Relaxed structures: amorphous Al53Ta36Ti11 oxide

A learned potential made each cell by melting and quenching, and DFT then relaxed it at 0 K.

A cell of the glass, with its volume free (Al18O65Ta12Ti4), relaxed in r2SCAN+rVV10:
99
Lattice="10.5408 0 0 0 10.5408 0 0 0 10.5408" pbc="T T T"
O 9.861 3.899 0.193
O 6.608 5.639 0.197
Al 6.883 7.471 0.375
O 1.493 0.458 0.8
O 0.025 6.65 0.787
O 5.489 1.453 0.858
Ta 4.248 6.137 0.91
Ti 3.215 1.06 0.968
Ta 10.205 0.112 1.066
O 7.455 2.955 1.195
O 2.757 7.19 1.356
O 3.518 4.582 1.503
Al 10.093 5.044 1.519
O 8.09 0.169 1.736
Al 6.827 4.593 1.749
O 7.753 7.957 1.77
O 8.411 5.274 2.045
Al 6.883 1.451 2.075
O 3.783 10.25 2.065
O 0.94 4.397 2.425
O 5.586 6.038 2.399
Ta 1.154 7.385 2.474
O 10.09 9.139 2.481
O 3.097 2.088 2.58
O 10.471 1.172 2.867
Al 2.649 3.826 2.853
Al 8.27 9.354 2.891
Al 8.22 6.739 3.08
O 6.114 3.765 3.246
O 5.767 1.021 3.444
O 10.044 6.522 3.422
O 1.709 8.945 3.382
O 1.941 6.318 3.736
Ta 3.821 0.443 3.796
O 7.903 2.099 3.762
Al 9.619 2.232 4.084
O 3.867 4.526 4.098
O 7.833 8.139 4.11
Al 0.743 5.025 4.216
Al 5.516 5.318 4.161
Ta 0.402 10.165 4.199
O 9.759 3.987 4.359
O 7.415 5.684 4.416
O 8.916 10.263 4.396
Ti 6.309 2.459 4.604
O 1.834 3.569 4.642
O 4.399 9.357 4.564
O 2.122 0.434 4.7
O 4.339 1.901 5.169
O 10.518 1.47 5.44
O 4.957 6.639 5.362
Ta 8.877 5.301 5.594
Al 8.611 8.753 5.552
O 10.499 8.924 5.636
Ta 3.422 3.487 5.708
O 5.611 4.009 5.795
O 0.333 5.639 5.898
Ta 3.839 8.249 6.011
O 2.144 7.639 6.184
O 8.974 7.109 6.332
O 6.841 1.835 6.505
Al 0.368 7.357 6.54
O 8.217 3.948 6.569
O 7.379 9.382 6.627
Al 5.097 5.931 6.986
O 3.654 4.866 7.107
O 2.307 2.676 7.219
O 3.769 9.674 7.234
Ta 0.515 1.588 7.277
Al 6.65 3.608 7.443
Ta 7.465 0.41 7.587
O 9.302 0.609 7.615
O 4.679 7.478 7.709
O 6.534 5.476 7.764
O 1.275 0.195 8.212
O 10.281 2.971 8.204
O 0.265 7.861 8.258
O 5.162 2.919 8.363
O 5.897 10.235 8.671
Ta 3.311 3.894 8.899
O 9.471 5.735 8.895
O 7.673 3.823 9.032
Ta 4.324 8.98 9.013
Al 1.075 9.221 9.03
Al 7.653 5.662 9.129
Al 10.513 4.391 9.167
O 1.658 4.634 9.226
O 7.272 1.414 9.349
O 2.6 8.53 9.488
Ti 5.325 1.394 9.612
O 7.997 7.474 9.587
O 4.177 5.392 9.664
Al 9.815 7.36 9.727
O 3.896 0.145 9.9
O 3.412 2.524 10.182
Ti 8.428 2.693 10.216
O 10.344 9.144 10.33
O 9.644 1.301 10.35
O 5.215 7.937 10.518

A cell of the glass, with its volume free (Al18O65Ta12Ti4), relaxed in r2SCAN+rVV10:
99
Lattice="10.8343 0 0 0 10.8343 0 0 0 10.8343" pbc="T T T"
O 10.013 9.312 0.016
Ti 4.538 4.272 0.08
O 7.293 10.144 0.077
O 4.106 9.31 0.244
O 0.316 2.045 0.291
Al 6.562 0.889 0.394
O 2.819 3.152 0.54
Al 7.292 3.826 0.595
Ta 4.737 7.539 0.627
Al 0.2 8.041 0.734
Ta 8.122 8.629 0.682
O 7.86 2.016 0.84
O 3.994 5.825 0.897
O 5.615 3.31 1.059
O 2.354 0.377 1.208
O 9.58 7.077 1.181
O 6.505 7.625 1.217
O 5.16 0.614 1.377
O 0.291 4.717 1.419
Al 9.624 5.481 1.864
Ta 3.888 10.233 1.911
Ta 1.706 3.728 2.054
O 8.051 4.566 2.069
O 0.866 8.537 2.245
O 4.033 8.195 2.411
O 8.338 9.315 2.407
O 1.062 2.314 3.032
O 2.636 4.825 3.16
O 9.779 5.306 3.611
O 4.914 10.076 3.605
O 9.156 2.319 3.66
O 2.436 10.252 3.784
Al 9.045 9.597 3.943
O 10.538 10.568 3.884
Al 10.704 1.492 4.023
Ta 8.229 3.885 3.976
Ta 1.053 8.906 4.006
Al 4.793 8.234 4.055
O 9.92 8.067 4.314
O 4.115 1.774 4.353
O 2.048 7.357 4.549
O 6.553 3.354 4.587
O 4.647 6.498 4.573
Al 2.944 5.673 4.746
O 7.571 5.882 4.913
O 6.385 8.228 4.867
Ti 9.319 6.418 5.046
Ta 3.831 0.121 5.134
Al 4.97 2.979 5.264
O 1.16 4.991 5.41
O 8.236 10.124 5.372
O 3.822 4.271 5.53
O 0.358 2.006 5.623
O 3.888 8.864 5.554
O 9.239 4.133 5.692
Al 6.083 6.564 5.711
O 0.924 8.991 6.086
O 5.47 10.818 6.162
Ta 6.82 9.511 6.38
Ta 0.609 3.618 6.473
O 2.691 0.387 6.603
O 3.138 6.267 6.705
O 9.648 6.861 6.725
Ta 2.579 8.058 6.691
O 4.837 2.632 7.011
Al 8.491 3.677 7.217
O 5.614 5.442 7.226
O 6.692 7.629 7.192
Al 10.565 8.243 7.233
O 7.757 2.181 7.367
O 2.151 3.472 7.506
Ta 3.878 4.51 7.535
O 1.103 7.367 7.946
O 10.175 3.701 7.996
O 7.313 10.148 8.039
O 9.919 9.526 8.064
O 8.106 5.098 8.235
O 3.097 9.085 8.154
Al 2.558 10.751 8.291
Al 7.73 0.918 8.517
Al 4.883 1.936 8.633
Ta 6.712 6.458 8.852
O 3.065 5.433 9.123
O 4.575 3.569 9.181
Al 9.57 4.837 9.226
O 3.452 1.101 9.257
O 1.152 0.156 9.367
O 9.211 0.966 9.533
O 6.286 1.366 9.515
Ti 1.603 6.463 9.459
Al 10.306 10.387 9.451
O 5.156 7.272 9.592
O 10.824 5.812 9.777
O 7.953 7.453 9.794
O 6.417 5.057 10.333
O 8.937 3.867 10.525
Ti 1.971 1.423 10.677
Al 9.423 2.171 10.814
O 1.706 7.65 10.767

A cell of the glass, with its volume free (Al19O67Ta13Ti3), relaxed in r2SCAN+rVV10:
102
Lattice="10.6596 0 0 0 10.6596 0 0 0 10.6596" pbc="T T T"
Al 6.127 2.282 0.135
O 5.629 0.62 0.216
O 3.746 6.164 0.157
Ta 6.602 9.712 0.321
O 2.148 8.471 0.373
O 4.541 3.13 0.532
Al 10.612 3.046 0.571
O 7.643 2.887 0.709
O 9.967 4.698 0.653
O 10.379 7.474 0.696
O 5.74 8.139 0.827
O 1.692 3.223 1.241
Ta 7.873 4.735 1.231
Ti 4.808 5.154 1.307
O 8.191 9.92 1.281
Ta 2.639 10.042 1.478
O 8.162 6.559 1.703
O 10.235 1.875 1.802
O 3.407 1.023 2.101
O 1.018 10.04 2.231
Al 9.573 7.343 2.327
O 6.308 4.684 2.442
O 5.963 10.019 2.439
Al 5.405 8.218 2.585
O 4.648 6.623 2.681
O 8.748 3.974 2.842
O 3.853 4.272 2.753
O 3.651 9.011 2.93
Al 2.069 3.749 3.023
O 7.986 1.299 3.224
Ta 7.68 10.041 3.206
O 9.402 8.924 3.296
Ta 9.647 2.465 3.449
Al 3.978 1.54 3.682
O 10.269 6.469 3.687
O 5.548 2.241 3.774
O 1.997 5.43 3.801
O 6.823 8.199 3.826
Al 0.238 9.758 3.759
O 0.474 3.578 3.946
Al 5.631 3.994 3.94
Al 3.675 5.889 3.953
O 2.638 2.533 4.258
O 10.506 0.645 4.388
O 1.435 9.04 4.795
O 4.113 0.259 4.855
Al 7.134 1.924 4.864
O 7.075 3.75 4.916
Ta 3.389 9.043 4.953
O 7.099 10.645 5.009
O 4.686 4.983 5.116
Ta 0.489 5.636 5.098
O 3.491 7.19 5.175
O 8.903 2.125 5.466
O 7.927 6.294 5.54
O 5.233 8.957 5.671
Al 5.571 0.055 5.947
Al 2.06 2.869 5.926
Al 8.129 4.63 5.925
Ta 6.916 7.808 5.861
O 9.871 4.507 5.987
Al 10.065 0.847 6.097
O 0.737 7.029 6.33
O 6.116 1.748 6.355
O 1.816 4.552 6.43
O 0.582 2.135 6.731
O 3.521 2.48 6.76
Al 4.598 5.668 6.794
Al 1.148 8.694 6.833
O 2.769 9.61 6.781
O 10.489 9.881 6.82
O 8.054 8.83 6.89
O 5.823 6.886 7.053
O 8.058 3.914 7.605
O 5.051 10.627 7.643
O 9.063 1.023 7.73
Ti 5.04 2.426 7.673
Ta 9.77 3.006 7.82
O 5.368 4.376 7.758
O 3.265 6.144 7.969
Al 1.775 4.996 8.215
O 10.582 4.756 8.416
Ta 9.08 9.808 8.361
Ti 3.55 10.318 8.441
O 1.606 8.598 8.639
Al 6.782 4.396 8.944
O 9.754 7.767 8.903
O 3.868 1.518 9.038
O 6.344 2.651 9.123
O 2.31 3.619 9.281
O 4.199 8.847 9.345
O 7.425 9.684 9.277
O 10.209 2.552 9.57
O 1.334 6.23 9.597
Ta 3.042 7.327 9.553
O 8.214 5.372 9.661
Ta 9.983 6.085 9.825
O 10.23 10.078 9.8
Al 0.486 8.618 10.126
O 2.328 0.456 10.518
Ta 2.942 2.385 10.518
O 6.154 4.996 10.656

A cell of the glass, with its volume free (Al18O65Ta12Ti4), relaxed in r2SCAN+rVV10:
99
Lattice="10.5983 0 0 0 10.5983 0 0 0 10.5983" pbc="T T T"
O 3.535 0.879 0.243
O 9.317 3.431 0.386
O 3.195 7.13 0.416
O 7.139 7.797 0.472
O 0.348 0.95 0.634
Ta 2.989 2.741 0.585
O 5.014 9.453 0.879
O 1.456 3.864 1.047
Al 0.552 9.631 1.141
O 4.443 3.578 1.436
Ti 8.713 7.153 1.416
Ta 5.863 5.046 1.493
O 2.276 9.238 1.646
O 10.099 8.297 1.688
O 7.038 3.353 1.759
O 10.185 5.359 1.797
O 7.697 5.605 1.765
Al 6.085 8.419 1.872
Al 8.768 4.024 2.082
O 5.127 6.801 2.147
Ta 3.666 0.058 2.222
O 2.263 1.629 2.196
O 5.336 0.984 2.296
Ta 3.214 7.525 2.273
Al 0.48 1.403 2.372
Al 1.083 4.755 2.573
O 2.374 5.933 2.692
O 7.691 8.518 2.671
O 9.884 2.581 2.805
O 10.538 10.373 2.805
O 4.635 8.932 3.066
Ta 5.969 2.485 3.197
O 5.652 4.686 3.552
Ti 9.308 9.035 3.584
O 8.665 4.392 3.849
O 9.472 7.146 3.922
O 3.171 0.088 3.978
O 2.386 8.164 4.041
O 7.263 1.7 4.222
O 0.866 4.024 4.184
O 4.602 2.537 4.395
Al 9.807 3.135 4.559
Al 4.054 9.205 4.774
O 8.255 10.001 4.77
Ta 5.179 5.745 5.115
Ta 8.818 5.884 5.186
O 4.531 7.444 5.206
O 7.035 6.326 5.257
O 10.551 9.141 5.267
O 3.529 4.666 5.385
O 10.041 1.609 5.546
Al 6.726 0.589 5.553
Al 1.79 4.608 5.598
O 5.174 10.355 5.579
O 1.272 6.285 5.656
Ta 1.478 8.123 5.729
Al 4.652 3.15 6.041
O 9.365 4.095 6.074
Ti 9.462 0.047 6.161
O 2.919 9.409 6.213
O 6.114 2.126 6.478
Al 3.685 0.41 6.738
O 3.367 2.195 6.665
O 5.537 4.682 6.7
O 9.368 6.662 6.776
O 7.795 0.364 7.015
O 1.216 3.668 6.976
Al 10.071 3.498 7.581
O 10.394 10.131 7.727
O 1.511 7.974 7.761
Al 2.099 2.381 7.934
O 2.216 0.588 7.964
O 4.893 0.585 8.039
Ta 6.674 1.759 8.312
O 8.579 2.443 8.417
O 4.07 6.139 8.374
Al 8.899 6.4 8.449
Al 5.642 5.104 8.525
O 7.103 6.153 8.515
Al 1.498 9.7 8.52
O 9.769 4.829 8.708
O 8.487 8.207 8.699
O 0.413 2.368 8.815
O 5.959 3.36 8.828
O 5.6 8.701 8.919
Al 9.51 9.494 9.12
Ta 2.75 7.113 9.169
Al 6.915 7.724 9.329
O 3.066 9.113 9.299
O 2.919 3.087 9.385
O 1.395 5.873 9.659
Ta 4.777 10.189 9.691
O 6.291 0.803 9.948
O 8.766 0.204 9.986
Ta 9.663 1.841 10.014
O 0.468 9.249 9.975
O 9.375 6.528 10.319
Ti 10.556 5.07 10.42
O 5.557 5.39 10.35

A cell of the glass, with its volume free (Al18O65Ta12Ti4), relaxed in r2SCAN+rVV10:
99
Lattice="10.571 0 0 0 10.571 0 0 0 10.571" pbc="T T T"
Ta 0.624 0.445 0.121
O 9.023 3.879 0.146
Al 9.594 5.554 0.079
O 7.898 8.545 0.119
Al 2.016 5.394 0.336
O 2.728 3.751 0.414
O 4.465 10.108 0.501
O 6.492 3.049 0.825
Ta 4.798 3.97 0.804
O 6.917 0.178 0.995
O 5.219 7.676 1.107
O 0.442 5.392 1.155
O 2.921 6.588 1.178
Ta 7.01 7.154 1.161
Ta 3.405 8.382 1.378
O 8.694 6.056 1.529
O 1.493 9.688 1.503
O 0.33 1.655 1.572
Ti 7.894 3.84 1.665
O 6.248 5.251 1.93
Ta 5.415 0.246 2.119
O 4.459 1.893 2.185
O 8.647 2.418 2.343
O 4.014 4.465 2.663
O 9.54 9.914 2.724
Al 10.239 5.811 2.77
O 7.347 8.188 2.774
O 4.442 9.413 2.857
Ta 10.532 2.824 3.077
O 2.404 8.068 3.141
Ta 0.639 9.093 3.138
O 1.911 2.424 3.301
O 9.111 4.469 3.4
O 10.4 7.419 3.402
O 6.702 0.347 3.578
Al 5.5 5.212 3.602
Ta 3.652 2.812 3.741
O 0.851 4.728 3.735
Ti 7.973 9.615 3.721
O 5.568 3.53 4.293
O 7.02 5.783 4.42
O 4.853 6.752 4.391
O 10.198 1.876 4.538
Al 3.432 7.766 4.53
O 1.146 10.1 4.66
Al 8.242 4.71 4.961
O 4.255 1.601 5.151
Al 1.788 5.092 5.177
O 9.015 10.091 5.311
O 3.023 3.841 5.377
Al 6.358 7.092 5.386
O 6.952 8.728 5.398
O 3.656 9.249 5.393
O 2.385 6.725 5.516
Al 5.984 2.344 5.609
Al 10.491 0.503 5.707
O 7.642 3.274 5.732
O 9.083 5.668 6.103
O 7.01 0.992 6.432
O 1.739 1.514 6.363
Al 7.673 9.916 6.473
Ta 2.483 10.113 6.522
Al 3.376 2.522 6.664
O 1.133 5.087 6.813
O 9.824 1.548 7.036
Al 8.242 2.232 6.968
O 0.571 9.963 7.048
O 6.426 6.531 7.058
O 5.133 2.735 7.195
O 0.233 7.419 7.504
Ti 9.982 5.584 7.606
Ta 2.119 6.692 7.634
Al 0.728 2.484 7.7
O 2.625 8.574 7.681
O 3.657 0.374 7.785
O 3.894 6.102 7.834
O 8.439 9.499 8.035
O 2.44 3.032 8.119
O 9.936 3.726 8.105
Al 10.194 8.949 8.135
O 7.613 2.541 8.609
Al 5.858 2.055 8.686
Ta 5.556 6.598 8.687
O 5.232 8.415 8.853
O 6.138 0.313 9.037
O 9.318 6.25 9.137
O 1.599 5.914 9.291
Ti 3.959 9.761 9.319
O 0.461 2.042 9.454
Al 9.245 2.645 9.485
Al 2.817 2.472 9.735
O 0.017 9.489 9.754
O 4.612 2.513 9.888
Ta 7.702 10.232 9.916
O 6.941 6.309 9.976
O 2.415 0.765 10.11
O 4.791 5.219 10.069
O 2.842 8.585 10.108
O 9.062 0.946 10.211

A cell of the glass, with its volume free (Al18O65Ta12Ti4), relaxed in r2SCAN+rVV10:
99
Lattice="10.6016 0 0 0 10.6016 0 0 0 10.6016" pbc="T T T"
O 5.047 9.807 0.108
O 9.687 5.64 0.329
Al 2.458 6.784 0.36
Ta 7.428 1.654 0.638
O 9.35 0.913 0.745
O 8.184 3.335 0.937
O 2.465 0.386 1.027
Al 1.3 9.647 1.096
O 6.088 7.828 1.324
Ti 1.446 2.325 1.391
O 2.259 8.255 1.369
O 7.4 10.447 1.457
Al 5.928 9.553 1.64
O 5.863 1.963 1.704
O 0.57 3.938 1.749
Ta 9.207 4.683 1.807
O 2.32 5.911 1.924
O 3.128 2.798 1.973
O 5.117 5.073 2.082
Al 9.072 10.251 2.265
O 7.783 5.808 2.546
O 0.255 9.902 2.455
Ta 5.788 6.547 2.737
O 8.683 8.586 2.774
O 0.708 1.649 2.896
Ta 4.35 1.762 2.951
O 10.296 6.007 2.979
Al 2.504 7.452 2.969
O 5.105 10.375 2.969
Al 1.271 5.07 3.113
O 4.232 7.858 3.133
O 9.223 3.49 3.518
Al 1.25 0.058 3.776
O 3.017 0.563 3.773
O 8.719 0.591 3.78
Ta 8.905 7.077 3.873
Al 3.846 9.491 3.945
O 2.064 8.94 4.118
Al 10.523 2.49 4.327
O 1.911 6.422 4.328
O 6.918 7.36 4.305
O 4.65 2.805 4.412
O 1.203 3.814 4.428
O 5.002 6.021 4.754
Al 8.507 4.111 5.042
O 10.209 8.005 4.991
O 0.511 0.93 5.199
O 6.831 3.819 5.154
O 8.796 5.783 5.273
O 6.574 9.528 5.41
Ta 7.96 0.088 5.451
O 4.309 8.831 5.553
Ta 5.122 4.331 5.711
Ta 1.154 7.416 5.855
Ta 5.824 7.55 5.933
O 9.693 3.155 5.977
Al 1.634 4.192 6.098
O 3.328 4.401 6.214
O 2.926 0.504 6.498
O 7.38 1.509 6.498
O 0.936 5.744 6.609
O 8.968 9.711 6.617
Al 1.293 1.038 6.767
O 7.457 7.597 6.875
O 5.803 5.748 7.028
O 2.243 8.422 7.101
O 1.432 2.757 7.244
Ta 3.893 9.74 7.296
O 5.216 3.061 7.554
Al 9.446 3.379 7.729
O 10.552 8.089 7.719
O 5.31 0.209 7.85
Al 6.313 1.617 7.834
O 5.016 8.135 7.827
O 7.924 4.202 7.881
O 0.698 0.052 8.073
Ta 8.705 8.387 8.08
Ti 7.129 5.681 8.44
O 9.409 1.872 8.591
O 8.958 6.472 8.605
O 0.035 4.327 8.725
Al 1.276 8.921 8.669
Al 1.425 3.288 8.952
O 3.002 9.692 9.089
O 8.628 9.858 9.244
Ta 4.629 3.537 9.308
O 2.909 4.222 9.251
Al 10.447 5.967 9.376
O 6.952 7.492 9.374
Ti 10.048 0.517 9.526
O 6.736 1.884 9.53
O 5.982 4.795 9.675
O 1.294 6.941 9.653
Ti 5.295 8.048 9.8
O 4.113 1.86 9.929
O 1.056 2.087 10.163
O 4.056 6.891 10.23
O 0.484 9.516 10.198
Al 3.64 0.217 10.33
